Relaxed point defects in SbNa2KSe3 (P213)

Each is one defect in a periodic cell, named by the atoms that it adds and removes. Nearby atoms may have rearranged, and its site needn't be the most stable one. Unless it was free, the lattice is the bulk crystal's, which may come from another functional.

Se in place of one K atom (K7Na16Sb8Se25, charge +3), loosely relaxed in r2SCAN+rVV10:
56
Lattice="9.1933 9.1933 0 9.1933 0 -9.1933 0 9.1933 -9.1933" pbc="T T T"
Na 9.814 9.824 -17.759
Sb 15.791 16.398 -16.197
Se 15.104 13.957 -16.117
Sb 11.829 11.831 -15.761
Se 9.347 11.555 -15.142
Na 9.8 8.577 -14.461
Na 17.853 14.386 -14.355
Se 6.856 7.9 -13.667
Se 11.46 15.136 -13.633
Na 13.425 8.53 -13.305
Na 14.402 14.408 -13.153
Na 13.208 17.862 -13.188
Se 13.938 11.447 -12.439
K 10.741 12.132 -12.181
Sb 7.161 11.176 -12.045
Sb 16.39 11.351 -11.783
Se 7.903 4.684 -11.529
Se 9.906 8.643 -11.358
Sb 11.148 6.312 -11.218
Se 7.753 13.539 -11.234
Sb 11.345 15.786 -11.183
Se 7.607 7.604 -10.778
Se 13.507 7.135 -10.64
Se 4.674 6.858 -10.477
Na 3.906 9.816 -9.801
Na 5.08 13.45 -9.845
Se 6.989 9.907 -9.727
Na 13.308 9.903 -9.661
Na 14.378 13.219 -9.708
Se 16.173 10.621 -9.354
Se 11.545 3.23 -9.057
Se 11.57 12.323 -9.1
Na 8.578 3.913 -8.566
Na 9.819 9.82 -8.543
Na 8.726 13.318 -8.481
Se 8.668 6.987 -8.45
Se 9.012 16.194 -7.78
K 2.928 6.138 -7.668
K 12.089 6.204 -7.642
Sb 6.342 7.168 -7.202
Se 5.923 4.694 -6.84
Se 3.205 9.335 -6.836
Se 12.317 9.293 -6.808
Sb 11.793 11.799 -6.599
K 6.194 10.743 -6.264
K 6.149 1.532 -6.237
Se 9.293 11.571 -6.061
Na 9.899 8.723 -5.057
Na 8.526 5.079 -4.944
Se 7.135 7.757 -4.83
Se 2.3 5.995 -4.513
Na 5.142 5.176 -4.001
Se 4.676 2.326 -3.206
K 1.518 2.941 -3.054
Se 10.631 9.026 -2.186
K 7.614 7.606 -1.581

Se in place of one K atom (K7Na16Sb8Se25, charge -1), loosely relaxed in r2SCAN+rVV10:
56
Lattice="9.1933 9.1933 0 9.1933 0 -9.1933 0 9.1933 -9.1933" pbc="T T T"
Na 9.786 9.789 -17.753
Sb 15.777 16.5 -16.44
Se 15.149 14.034 -16.078
Sb 11.817 11.813 -15.71
Se 9.343 11.505 -15.067
Na 9.778 8.522 -14.31
Se 6.812 8.21 -14.027
Se 11.405 15.236 -13.645
Na 14.267 14.479 -13.213
Na 13.159 17.858 -13.154
Na 13.209 8.608 -13.145
Se 7.657 6.209 -12.436
Se 13.999 11.602 -12.318
K 10.796 12.301 -12.201
Sb 7.193 11.086 -11.713
Sb 16.447 11.152 -11.684
Se 10.7 9.185 -11.525
Se 7.812 13.606 -11.538
Sb 10.967 6.651 -11.276
Sb 11.156 15.817 -11.146
Se 8.111 4.266 -10.864
Se 13.521 6.827 -10.59
Se 4.438 6.931 -10.613
Na 13.167 9.777 -9.807
Na 5.172 13.228 -9.772
Na 14.458 13.309 -9.758
Na 4.025 9.803 -9.746
Se 16.097 10.42 -9.258
Se 6.894 10.668 -9.211
Se 11.515 12.447 -9.057
Se 11.542 3.202 -8.983
Na 9.678 9.669 -8.739
Na 8.557 13.168 -8.663
Na 8.654 3.981 -8.156
Se 9.069 16.129 -7.832
Se 9.132 6.925 -7.736
K 3.047 6.216 -7.641
K 12.219 6.188 -7.643
Sb 6.656 7.286 -7.274
Se 5.959 4.828 -6.895
Se 12.395 9.344 -6.869
Se 3.212 9.335 -6.791
Sb 11.783 11.814 -6.598
K 6.085 1.789 -6.179
K 6.148 10.873 -6.086
Se 9.33 11.474 -5.95
Na 8.807 14.302 -5.512
Na 9.795 8.579 -5.203
Na 8.567 5.28 -5.104
Se 6.862 7.899 -4.757
Se 2.328 5.975 -4.515
Na 5.179 5.242 -3.933
Se 4.719 2.256 -3.158
K 1.647 3.053 -3.008
Se 10.52 9.096 -2.228
K 7.548 7.536 -1.587

Se in place of one K atom (K7Na16Sb8Se25, charge -3), relaxed in r2SCAN+rVV10:
56
Lattice="9.1933 9.1933 0 9.1933 0 -9.1933 0 9.1933 -9.1933" pbc="T T T"
Na 9.8 9.734 -17.801
Sb 15.717 16.394 -16.623
Se 15.104 13.933 -16.096
Sb 11.813 11.813 -15.766
Se 9.338 11.537 -15.138
Na 17.641 14.476 -14.399
Na 9.686 8.685 -14.176
Se 6.844 7.841 -14.15
Se 11.544 15.22 -13.662
Na 13.268 17.74 -13.208
Na 13.166 8.41 -13.056
Na 14.534 14.532 -13.072
Se 13.966 11.477 -12.34
K 10.833 12.364 -12.209
Sb 16.45 11.096 -11.763
Sb 7.3 10.856 -11.668
Se 7.85 13.498 -11.604
Se 7.802 4.406 -11.466
Se 10.967 9.373 -11.392
Sb 11.168 15.818 -11.177
Sb 10.3 6.895 -11.137
Se 7.818 7.6 -11.04
Se 13.718 6.704 -10.694
Se 4.438 6.916 -10.555
Na 5.288 13.237 -9.861
Na 13.391 9.495 -9.791
Na 4.069 9.791 -9.789
Na 14.391 13.211 -9.805
Se 16.184 10.537 -9.252
Se 11.518 3.144 -9.054
Se 6.911 10.764 -9.138
Se 11.495 12.526 -9.008
Na 9.589 9.549 -8.802
Na 8.563 3.994 -8.574
Na 8.568 13.205 -8.645
Se 9.028 16.097 -8.001
K 12.278 6.165 -7.89
Se 9.244 6.799 -7.553
K 2.962 6.201 -7.488
Sb 6.732 7.192 -7.409
Se 5.932 4.756 -6.978
Se 12.37 9.33 -6.888
Se 3.208 9.331 -6.814
Sb 11.776 11.805 -6.582
K 6.144 1.632 -6.148
K 6.145 10.799 -6.067
Se 9.334 11.519 -5.883
Na 9.822 8.581 -5.19
Na 8.609 5.198 -5.144
Se 6.812 7.828 -4.879
Se 1.858 6.164 -4.396
Na 5.281 5.195 -3.871
Se 4.798 2.062 -3.166
K 1.697 3.216 -3.003
Se 10.584 9.115 -2.287
K 7.612 7.52 -1.741

Se in place of one K atom (K7Na16Sb8Se25, charge +2, atomic moments summing to 0.6 μB), loosely relaxed in r2SCAN+rVV10:
56
Lattice="9.1933 9.1933 0 9.1933 0 -9.1933 0 9.1933 -9.1933" pbc="T T T"
Na 9.782 9.84 -17.812
Sb 15.84 16.306 -16.397
Se 15.187 13.844 -16.227
Sb 11.818 11.823 -15.779
Se 9.352 11.522 -15.13
Na 9.767 8.557 -14.514
Na 17.782 14.347 -14.339
Se 6.815 7.808 -13.939
Se 11.462 15.123 -13.596
Na 13.303 8.539 -13.286
Na 13.185 17.815 -13.166
Na 14.394 14.388 -13.143
Se 13.865 11.408 -12.403
K 10.725 12.174 -12.17
Sb 7.16 11.281 -12.001
Sb 16.362 11.214 -11.822
Se 7.776 4.51 -11.537
Se 9.842 8.742 -11.344
Se 7.736 13.642 -11.289
Sb 11.009 6.348 -11.135
Sb 11.264 15.791 -11.137
Se 7.547 8.036 -10.856
Se 13.383 7.141 -10.586
Se 4.562 6.917 -10.542
Na 5.035 13.463 -9.898
Na 3.851 9.798 -9.823
Na 14.441 13.271 -9.774
Na 13.341 9.931 -9.641
Se 6.998 9.99 -9.619
Se 16.178 10.608 -9.332
Se 11.541 3.225 -9.078
Se 11.602 12.333 -9.092
Na 8.593 4.016 -8.594
Na 8.772 13.275 -8.543
Na 9.88 9.657 -8.45
Se 9.09 16.156 -7.872
Se 9.146 6.858 -7.712
K 3.061 6.154 -7.617
K 12.246 6.177 -7.539
Sb 6.659 7.158 -7.21
Se 5.969 4.71 -6.915
Se 3.198 9.336 -6.872
Se 12.404 9.332 -6.78
Sb 11.802 11.815 -6.593
K 6.178 1.565 -6.226
K 6.174 10.679 -6.174
Se 9.297 11.531 -6.085
Na 8.619 5.173 -5.149
Na 9.819 8.543 -5.132
Se 6.907 7.744 -4.711
Se 2.205 6.016 -4.445
Na 5.154 5.233 -4.084
Se 4.677 2.332 -3.194
K 1.487 2.944 -3.072
Se 10.576 9.045 -2.236
K 7.571 7.654 -1.593

Se in place of one K atom (K7Na16Sb8Se25, charge -2, atomic moments summing to 0.6 μB), loosely relaxed in r2SCAN+rVV10:
56
Lattice="9.1933 9.1933 0 9.1933 0 -9.1933 0 9.1933 -9.1933" pbc="T T T"
Na 9.79 9.735 -17.791
Sb 15.73 16.339 -16.577
Se 15.094 13.908 -16.07
Sb 11.814 11.803 -15.766
Se 9.338 11.553 -15.136
Na 17.691 14.419 -14.377
Na 9.769 8.725 -14.182
Se 6.905 7.836 -14.01
Se 11.497 15.233 -13.697
Na 13.239 17.76 -13.183
Na 14.491 14.469 -13.076
Na 13.22 8.477 -13.029
Se 13.958 11.447 -12.342
K 10.822 12.374 -12.221
Sb 16.438 11.055 -11.761
Sb 7.286 10.971 -11.698
Se 7.838 13.551 -11.571
Se 7.807 4.352 -11.507
Se 7.816 7.564 -11.42
Se 10.961 9.374 -11.379
Sb 10.417 6.881 -11.192
Sb 11.153 15.808 -11.201
Se 13.695 6.75 -10.566
Se 4.43 6.885 -10.592
Na 4.059 9.778 -9.793
Na 5.25 13.228 -9.815
Na 14.395 13.192 -9.798
Na 13.367 9.581 -9.747
Se 16.175 10.536 -9.239
Se 6.93 10.692 -9.181
Se 11.517 3.148 -9.051
Se 11.512 12.476 -9.012
Na 9.72 9.731 -8.709
Na 8.561 3.973 -8.595
Na 8.565 13.166 -8.621
Se 9.013 16.061 -7.978
K 12.202 6.157 -7.787
Se 9.12 6.888 -7.783
K 2.969 6.184 -7.54
Sb 6.624 7.201 -7.351
Se 5.926 4.743 -6.938
Se 3.186 9.314 -6.809
Se 12.39 9.337 -6.849
Sb 11.797 11.819 -6.562
K 6.168 1.606 -6.132
K 6.147 10.776 -6.085
Se 9.335 11.525 -5.918
Na 8.591 5.215 -5.189
Na 9.82 8.586 -5.228
Se 6.861 7.812 -4.844
Se 1.959 6.152 -4.401
Na 5.248 5.2 -3.828
Se 4.783 2.117 -3.166
K 1.678 3.167 -3.007
Se 10.584 9.106 -2.277
K 7.606 7.542 -1.712

Se in place of one Na atom (K8Na15Sb8Se25, charge +1), loosely relaxed in r2SCAN+rVV10:
56
Lattice="9.1933 9.1933 0 9.1933 0 -9.1933 0 9.1933 -9.1933" pbc="T T T"
Se 8.783 9.662 -17.156
Sb 15.722 16.391 -16.364
Se 15.247 13.906 -16.136
Sb 11.867 11.834 -15.824
Se 9.336 11.688 -15.233
Na 9.862 8.645 -14.276
Na 17.808 14.352 -14.295
Se 6.97 7.761 -13.918
Se 11.526 15.087 -13.71
Na 13.244 8.565 -13.166
Na 14.419 14.449 -13.164
Na 13.194 17.826 -13.196
K 10.866 12.202 -12.249
Se 14.076 11.336 -12.128
Sb 16.61 11.199 -11.904
Sb 7.219 11.156 -11.785
Se 7.931 4.445 -11.452
Se 7.914 13.611 -11.519
Se 10.599 9.07 -11.424
Sb 11.166 15.794 -11.27
Sb 11.184 6.57 -11.216
K 7.614 7.635 -10.763
Se 4.441 6.914 -10.618
Se 13.665 6.856 -10.614
Na 13.026 9.712 -9.761
Na 3.731 9.801 -9.751
Na 5.229 13.192 -9.824
Na 14.345 13.302 -9.8
Se 16.152 10.39 -9.374
Se 6.877 10.545 -9.317
Se 11.64 3.276 -9.076
Se 11.481 12.446 -9.062
Na 8.757 4.05 -8.593
Na 9.74 9.777 -8.594
Na 8.534 12.99 -8.618
Se 9.005 16.301 -8.091
Se 9.095 6.929 -7.852
K 3.014 6.225 -7.671
K 12.25 6.186 -7.645
Sb 6.597 7.169 -7.287
Se 5.962 4.695 -6.991
Se 12.399 9.349 -6.877
Se 3.154 9.335 -6.749
Sb 11.808 11.841 -6.597
K 6.134 10.747 -6.174
K 6.147 1.578 -6.112
Se 9.33 11.549 -5.973
Na 9.841 8.573 -5.288
Na 8.612 5.288 -5.191
Se 6.86 7.808 -4.817
Se 2.25 6.007 -4.518
Na 5.205 5.18 -4.054
Se 4.758 2.274 -3.232
K 1.698 3.033 -3.036
Se 10.576 9.052 -2.462
K 7.627 7.56 -1.787

Se in place of one Na atom (K8Na15Sb8Se25, charge +3), loosely relaxed in r2SCAN+rVV10:
56
Lattice="9.1933 9.1933 0 9.1933 0 -9.1933 0 9.1933 -9.1933" pbc="T T T"
Se 9.721 9.695 -17.859
Sb 15.698 16.614 -16.401
Se 15.43 14.088 -16.324
Sb 11.78 11.742 -15.83
Se 9.313 11.366 -15.272
Na 9.807 8.57 -14.287
Na 17.783 14.336 -14.308
Se 6.874 7.823 -13.928
Se 11.279 15.456 -13.509
Na 13.266 17.784 -13.244
Na 13.196 8.518 -13.134
Na 14.454 14.457 -13.115
K 10.823 12.212 -12.293
Se 14.059 11.318 -12.142
Sb 16.588 11.191 -11.876
Sb 7.196 11.126 -11.805
Se 7.864 13.594 -11.601
Se 7.86 4.455 -11.499
Se 10.593 9.082 -11.46
Sb 11.109 6.581 -11.192
Sb 11.184 15.685 -10.978
K 7.641 7.625 -10.755
Se 4.456 6.876 -10.569
Se 13.582 6.802 -10.548
Na 5.231 13.201 -9.887
Na 13.011 9.699 -9.8
Na 4.097 9.821 -9.828
Na 14.353 13.266 -9.793
Se 16.544 10.459 -9.288
Se 6.928 10.569 -9.308
Se 11.413 3.138 -9.086
Se 11.49 12.412 -9.088
Na 8.589 12.974 -8.708
Na 8.581 4.078 -8.561
Na 9.763 9.75 -8.642
Se 9.107 16.569 -7.921
Se 9.086 6.93 -7.814
K 12.198 6.104 -7.573
K 3.073 6.075 -7.543
Sb 6.59 7.204 -7.268
Se 3.075 9.269 -7.076
Se 6.004 4.712 -6.967
Se 12.409 9.311 -6.904
Sb 11.802 11.795 -6.614
K 6.108 10.85 -6.182
K 6.1 1.665 -6.114
Se 9.335 11.49 -5.963
Na 9.678 8.595 -5.404
Na 8.507 5.255 -5.196
Se 6.786 7.879 -4.795
Se 2.213 6.022 -4.493
Na 5.159 5.167 -4.031
Se 4.697 2.214 -3.176
K 1.656 3.081 -3.088
Se 10.474 9.086 -1.808
K 7.488 7.478 -1.708

Se in place of one Na atom (K8Na15Sb8Se25, charge -1), loosely relaxed in r2SCAN+rVV10:
56
Lattice="9.1933 9.1933 0 9.1933 0 -9.1933 0 9.1933 -9.1933" pbc="T T T"
Na 9.784 9.898 -17.798
Se 15.373 14.164 -16.569
Sb 15.973 16.725 -16.448
Sb 11.782 11.822 -15.639
Se 9.236 11.459 -15.167
Na 9.856 8.577 -14.411
Se 14.641 13.304 -14.411
Na 17.433 14.312 -14.112
Se 6.982 7.867 -13.943
Se 11.209 15.275 -13.597
Na 13.322 17.403 -13.235
Na 13.189 8.634 -13.124
Se 13.847 11.49 -12.28
K 10.759 12.303 -12.216
Sb 7.197 11.19 -11.807
Sb 16.363 11.293 -11.789
Se 7.819 13.661 -11.49
Se 10.583 9.105 -11.43
Se 7.982 4.459 -11.207
Sb 11.133 6.612 -11.143
Sb 11.104 15.863 -11.119
K 7.566 7.616 -10.785
Se 13.62 6.883 -10.567
Se 4.377 7.004 -10.484
Na 5.153 13.196 -9.927
Na 14.365 13.373 -9.944
Na 3.95 9.856 -9.778
Na 13.174 9.835 -9.741
Se 16.09 10.507 -9.353
Se 6.933 10.577 -9.329
Se 11.613 3.234 -8.952
Se 11.556 12.425 -9.035
Na 9.792 9.78 -8.588
Na 8.705 13.243 -8.588
Na 8.592 3.938 -8.43
Se 9.197 16.288 -7.922
Se 9.103 6.921 -7.804
K 3.027 6.199 -7.56
K 12.323 6.119 -7.458
Sb 6.619 7.164 -7.221
Se 5.93 4.715 -6.966
Se 12.352 9.314 -6.855
Se 3.257 9.362 -6.763
Sb 11.8 11.812 -6.557
K 6.082 1.626 -6.164
K 6.288 10.535 -6.221
Se 9.333 11.575 -5.943
Na 8.529 5.15 -5.141
Na 9.799 8.601 -5.142
Se 6.82 7.715 -4.713
Se 2.176 5.979 -4.428
Na 5.136 5.225 -4.005
Se 4.713 2.256 -3.218
K 1.599 3.052 -2.97
Se 10.534 9.155 -2.229
K 7.609 7.645 -1.627

Se in place of one Na atom (K8Na15Sb8Se25, charge -3), loosely relaxed in r2SCAN+rVV10:
56
Lattice="9.1933 9.1933 0 9.1933 0 -9.1933 0 9.1933 -9.1933" pbc="T T T"
Se 9.972 9.308 -17.099
Sb 15.68 16.184 -16.391
Sb 11.45 11.122 -16.108
Se 14.802 13.824 -15.944
Se 8.88 11.756 -14.596
Na 17.797 14.359 -14.352
Na 9.528 8.828 -14.323
Se 6.827 7.73 -13.916
Se 11.505 15.181 -13.702
Na 13.307 8.644 -13.277
Na 13.223 17.868 -13.303
Na 14.374 14.482 -13.104
Se 13.881 11.568 -12.554
K 10.84 12.352 -12.254
Sb 7.33 11.274 -11.985
Sb 16.301 11.265 -11.796
Se 7.868 4.496 -11.456
Se 10.58 9.126 -11.49
Se 7.796 13.742 -11.415
Sb 11.159 15.944 -11.286
Sb 11.206 6.644 -11.187
K 7.593 7.677 -10.734
Se 4.437 6.925 -10.607
Se 13.683 6.947 -10.595
Na 13.046 9.907 -9.932
Na 3.847 9.855 -9.802
Na 5.297 13.124 -9.717
Na 14.376 13.337 -9.688
Se 6.938 10.558 -9.358
Se 15.771 10.689 -9.388
Se 11.699 3.287 -9.19
Se 11.536 12.487 -9.118
Na 8.572 12.821 -8.684
Na 9.749 9.708 -8.628
Na 8.77 3.306 -8.484
Se 8.792 15.457 -7.876
Se 9.075 6.904 -7.838
K 12.096 6.058 -7.66
K 2.756 6.487 -7.682
Sb 6.529 7.282 -7.196
Se 12.376 9.329 -7.022
Se 5.702 4.849 -6.866
Se 4.144 9.213 -6.904
Sb 11.931 11.846 -6.671
K 6.14 1.471 -6.3
K 6.498 10.897 -6.098
Se 9.487 11.559 -5.953
Na 9.873 8.535 -5.366
Na 8.57 5.316 -5.163
Se 7.01 7.816 -4.689
Se 2.248 6.062 -4.476
Na 5.261 5.247 -3.942
Se 4.8 2.284 -3.355
K 1.649 3.109 -3.029
Se 10.695 9.182 -2.642
K 7.849 7.884 -1.362

Se in place of one Na atom (K8Na15Sb8Se25, charge +2, atomic moments summing to 0.7 μB), loosely relaxed in r2SCAN+rVV10:
56
Lattice="9.1933 9.1933 0 9.1933 0 -9.1933 0 9.1933 -9.1933" pbc="T T T"
Se 9.887 9.523 -18.01
Sb 15.711 16.618 -16.422
Se 15.44 14.092 -16.336
Sb 11.825 11.787 -15.777
Se 9.357 11.439 -15.217
Na 9.878 8.628 -14.337
Na 17.771 14.33 -14.285
Se 6.912 7.825 -13.95
Se 11.328 15.434 -13.556
Na 13.292 17.793 -13.26
Na 13.235 8.589 -13.125
Na 14.443 14.439 -13.127
Se 13.907 11.507 -12.415
K 10.751 12.208 -12.268
Sb 7.171 11.145 -11.801
Sb 16.364 11.194 -11.784
Se 7.82 13.621 -11.569
Se 7.826 4.45 -11.469
Se 10.585 9.076 -11.453
Sb 11.096 6.573 -11.2
Sb 11.203 15.657 -11.039
K 7.638 7.614 -10.757
Se 13.566 6.807 -10.569
Se 4.448 6.917 -10.562
Na 13.076 9.79 -9.851
Na 5.203 13.183 -9.872
Na 14.359 13.228 -9.763
Na 4.074 9.797 -9.681
Se 15.953 10.539 -9.33
Se 6.941 10.557 -9.309
Se 11.534 3.023 -9.096
Se 11.499 12.457 -9.084
Na 8.6 12.985 -8.694
Na 8.582 3.873 -8.564
Na 9.797 9.73 -8.637
Se 9.128 16.546 -7.976
Se 9.094 6.859 -7.843
K 12.2 6.072 -7.606
K 3.061 6.181 -7.551
Sb 6.616 7.196 -7.238
Se 5.952 4.733 -6.92
Se 12.428 9.312 -6.922
Se 3.355 9.339 -6.729
Sb 11.849 11.809 -6.619
K 6.226 10.867 -6.151
K 6.167 1.667 -6.113
Se 9.392 11.485 -5.965
Na 9.714 8.561 -5.449
Na 8.539 5.191 -5.204
Se 6.881 7.861 -4.771
Se 2.198 5.991 -4.495
Na 5.154 5.184 -4.016
Se 4.674 2.208 -3.179
K 1.578 3.052 -3.044
Se 10.387 9.031 -1.934
K 7.438 7.544 -1.66

Se in place of one Na atom (K8Na15Sb8Se25, charge -2, atomic moments summing to 0.6 μB), loosely relaxed in r2SCAN+rVV10:
56
Lattice="9.1933 9.1933 0 9.1933 0 -9.1933 0 9.1933 -9.1933" pbc="T T T"
Se 9.89 8.936 -17.155
Sb 11.222 10.935 -16.385
Sb 15.688 16.144 -16.398
Se 14.721 13.82 -15.934
Se 9.229 11.841 -14.892
Na 17.781 14.326 -14.369
Na 9.599 8.736 -14.28
Se 6.861 7.73 -13.936
Se 11.505 15.206 -13.655
Na 13.303 8.651 -13.27
Na 13.232 17.832 -13.315
Na 14.374 14.464 -13.085
Se 13.887 11.528 -12.493
K 10.846 12.346 -12.24
Sb 7.241 11.252 -11.875
Sb 16.325 11.28 -11.744
Se 7.831 4.544 -11.53
Se 10.592 9.135 -11.455
Se 7.821 13.713 -11.491
Sb 11.202 6.646 -11.177
Sb 11.156 15.977 -11.239
K 7.604 7.65 -10.752
Se 4.446 6.924 -10.58
Se 13.681 6.912 -10.568
Na 3.877 9.852 -9.917
Na 13.134 9.898 -9.898
Na 5.216 13.183 -9.688
Na 14.33 13.327 -9.704
Se 6.895 10.542 -9.402
Se 15.859 10.809 -9.308
Se 11.532 3.347 -9.211
Se 11.554 12.446 -9.113
Na 8.621 12.722 -8.741
Na 9.835 9.69 -8.606
Na 8.601 3.904 -8.528
Se 8.765 15.298 -7.892
Se 9.029 6.946 -7.836
K 2.79 6.393 -7.665
K 12.052 6.093 -7.611
Sb 6.494 7.303 -7.123
Se 4.138 9.23 -6.953
Se 12.464 9.331 -6.987
Se 5.758 4.839 -6.847
Sb 11.937 11.827 -6.658
K 6.302 1.49 -6.22
K 6.466 10.934 -6.028
Se 9.476 11.495 -6.005
Na 9.892 8.567 -5.324
Na 8.62 5.369 -5.136
Se 7 7.838 -4.64
Se 2.249 6.085 -4.472
Na 5.253 5.269 -3.927
Se 4.76 2.292 -3.311
K 1.587 3.118 -3.08
Se 10.725 9.217 -2.609
K 7.856 7.932 -1.295

K in place of one Se atom (K9Na16Sb8Se23, charge +1), loosely relaxed in r2SCAN+rVV10:
56
Lattice="9.1933 9.1933 0 9.1933 0 -9.1933 0 9.1933 -9.1933" pbc="T T T"
Sb 15.887 16.498 -16.454
Se 15.113 14.098 -16.01
Sb 12.075 11.833 -15.601
K 8.783 11.156 -15.511
Na 17.76 14.356 -14.46
Na 10.053 8.108 -14.391
Se 7.104 8.207 -14.062
Se 11.554 15.101 -13.654
Na 13.219 8.552 -13.207
Na 13.204 17.732 -13.211
Na 14.36 14.251 -13.131
Se 13.979 11.323 -12.269
K 10.883 12.195 -12.194
Sb 7.159 11.234 -11.832
Sb 16.466 11.195 -11.722
Se 7.938 13.666 -11.658
Se 7.767 4.53 -11.635
Se 10.633 9.024 -11.547
Sb 11.199 6.538 -11.177
Sb 11.198 15.734 -11.199
K 7.61 7.702 -10.857
Se 4.479 6.821 -10.563
Se 13.658 6.799 -10.52
Na 13.17 9.73 -9.78
Na 4.03 9.737 -9.734
Na 14.414 13.15 -9.743
Na 4.939 13.107 -9.566
Se 6.923 10.677 -9.344
Se 16.269 10.606 -9.203
Se 11.524 12.435 -9.057
Se 11.239 3.17 -8.852
Na 8.632 4.418 -8.905
Na 0.841 9.568 -8.89
Na 9.758 9.887 -8.716
Na 8.541 13.242 -8.648
Se 9.17 16.077 -7.859
Se 9.05 7.15 -7.848
K 3.17 6.114 -7.569
K 12.161 6.151 -7.596
Sb 6.589 7.171 -7.18
Se 6.358 4.606 -6.875
Se 12.17 9.299 -6.886
Se 3.034 9.247 -6.814
Sb 11.664 11.819 -6.579
K 5.626 1.591 -6.209
K 6.113 10.791 -6.187
Se 9.209 11.592 -5.996
Na 9.728 8.744 -5.254
Na 8.714 5.58 -5.107
Se 6.86 7.867 -4.725
Se 2.357 5.794 -4.418
Na 5.299 5.168 -3.882
Se 4.666 2.272 -3.137
K 1.543 3.001 -2.928
Se 10.64 9.014 -2.411
K 7.614 7.608 -1.574

K in place of one Se atom (K9Na16Sb8Se23, charge +3), relaxed in r2SCAN+rVV10:
56
Lattice="9.1933 9.1933 0 9.1933 0 -9.1933 0 9.1933 -9.1933" pbc="T T T"
Sb 15.811 16.432 -16.457
Se 15.038 13.921 -16.07
Se 11.923 9.686 -15.668
Sb 12.417 12.23 -15.705
K 8.868 11.212 -15.34
Na 17.784 14.297 -14.409
Na 9.884 8.048 -14.217
Se 6.937 8.095 -14.062
Se 11.515 14.789 -13.779
Na 13.168 17.735 -13.263
Na 13.198 8.589 -13.078
Na 14.443 14.272 -13.091
Se 14.018 11.351 -12.249
K 10.892 12.047 -12.05
Sb 7.129 11.167 -11.816
Sb 16.495 11.172 -11.662
Se 7.818 4.497 -11.586
Se 7.948 13.584 -11.649
Se 10.576 8.963 -11.464
Sb 11.192 15.575 -11.268
Sb 11.219 6.488 -11.167
K 7.597 7.655 -10.811
Se 4.447 6.759 -10.643
Se 13.687 6.844 -10.564
Na 4.107 9.689 -9.989
Na 5.151 13.221 -9.774
Na 13.189 9.753 -9.727
Na 14.404 13.16 -9.707
Se 6.88 10.617 -9.329
Se 16.367 10.602 -9.117
Se 11.559 12.497 -9.003
Na 0.789 9.526 -8.899
Na 8.538 4.435 -8.833
Se 11.322 3.39 -8.743
Na 9.751 9.864 -8.667
Na 8.602 13.161 -8.644
Se 9.013 7.134 -7.799
Se 9.1 16.021 -7.781
K 12.18 6.407 -7.683
K 3.148 6.242 -7.565
Sb 6.558 7.163 -7.158
Se 6.302 4.613 -6.862
Se 12.161 9.363 -6.836
Sb 11.674 11.88 -6.532
K 5.642 1.617 -6.18
K 6.247 10.679 -6.11
Se 9.212 11.618 -5.999
Na 9.668 8.792 -5.284
Na 8.629 5.612 -5.067
Se 6.79 7.838 -4.694
Se 2.346 5.82 -4.434
Na 5.27 5.186 -3.93
Se 4.637 2.287 -3.118
K 1.532 2.962 -2.967
Se 10.64 8.864 -2.463
K 7.631 7.558 -1.579

K in place of one Se atom (K9Na16Sb8Se23, charge -1), loosely relaxed in r2SCAN+rVV10:
56
Lattice="9.1933 9.1933 0 9.1933 0 -9.1933 0 9.1933 -9.1933" pbc="T T T"
Sb 15.877 16.42 -16.486
Se 15.036 14.01 -16.182
Sb 12.221 11.812 -15.696
Na 9.898 8.191 -14.35
Na 17.804 14.365 -14.43
Se 6.917 7.825 -13.99
Se 11.393 15.101 -13.674
Na 13.216 8.585 -13.242
Na 14.374 14.387 -13.161
Na 13.169 17.744 -13.172
Sb 7.399 11.211 -12.336
Se 13.94 11.419 -12.183
K 10.804 12.2 -12.245
Sb 16.453 11.201 -11.694
Se 7.81 4.528 -11.624
Se 10.656 9.031 -11.547
Se 7.83 13.649 -11.469
Sb 11.207 6.55 -11.184
Sb 11.156 15.723 -11.198
K 7.621 7.824 -10.889
Se 4.448 6.786 -10.619
Se 13.661 6.797 -10.542
Na 13.187 9.736 -9.769
Na 5.173 13.016 -9.775
Na 4.074 9.718 -9.688
Na 14.435 13.15 -9.623
Se 16.254 10.483 -9.23
Se 11.525 12.43 -9.061
Se 11.193 3.2 -8.866
Na 8.499 4.564 -8.87
Na 0.779 9.564 -8.862
Na 9.718 9.864 -8.658
Se 6.794 10.039 -8.723
Na 8.576 13.175 -8.614
Se 9.051 7.149 -7.817
Se 9.177 16.04 -7.821
K 12.115 6.159 -7.631
K 3.368 6.116 -7.528
Sb 6.564 7.72 -7.387
Se 6.297 4.539 -6.888
Se 12.251 9.312 -6.879
Se 2.859 9.22 -6.802
Sb 11.818 11.848 -6.582
K 8.86 2.424 -6.472
K 5.8 1.482 -6.153
K 6.275 11.069 -5.868
Se 9.373 11.627 -5.926
Na 9.749 8.722 -5.279
Na 8.379 5.643 -5.083
Se 6.828 8.077 -4.795
Se 2.326 5.836 -4.441
Na 5.28 4.898 -4.098
Se 4.765 2.09 -3.072
K 1.654 2.998 -2.921
Se 10.601 9.016 -2.387
K 7.606 7.56 -1.66
